Relaxed surfaces of Ta2VAs3O15 (Cc)

Miller indices refer to the conventional cell with roughly a = 7.7 Å, b = 21.8 Å, c = 7.6 Å, beta = 118.0°. A slab's termination, or an adsorbate's site, needn't be the most stable one. Unless it was free, the lattice is the bulk crystal's, which may come from another functional.

A (010) slab (6 As, 30 O, 4 Ta and 2 V atoms), relaxed in r2SCAN+rVV10:
42
Lattice="7.5461 0 0 3.8515 6.593 0 0 0 25.7417" pbc="T T F"
O 5.517 6.402 6.762
As 5.922 6.562 8.302
O 3.758 0.068 8.572
O 3.536 3.167 8.968
O 1.45 1.396 9.071
O 9.406 5.156 9.287
O 5.319 5.271 9.302
O 7.273 3.47 9.411
O 5.676 1.471 9.472
Ta 9.136 3.251 9.521
Ta 5.27 3.38 9.643
As 4.916 0.022 9.975
O 3.713 0.318 11.165
O 10.132 6.348 11.247
O 1.952 3.212 11.376
O 4.736 3.35 11.454
O 5.036 6.466 12.157
O 7.019 1.915 12.367
As 3.316 3.285 12.431
O 7.083 4.681 12.383
V 11.082 6.555 12.671
V 7.308 6.554 13.031
O 3.247 1.915 13.338
As 7.089 3.286 13.273
O 3.309 4.68 13.319
O 8.808 6.468 13.546
O 5.725 3.214 14.329
O 8.508 3.352 14.25
O 7.488 0.318 14.538
O 6.36 6.347 14.457
As 1.146 0.023 15.728
Ta 9.045 3.382 16.061
O 1.906 1.472 16.229
Ta 5.366 3.253 16.184
O 3.503 3.472 16.293
O 5.636 5.158 16.419
O 9.095 5.273 16.4
O 5.226 1.398 16.636
O 7.313 3.169 16.738
O 7.534 0.071 17.131
As 9.698 6.563 17.402
O 9.295 6.399 18.942
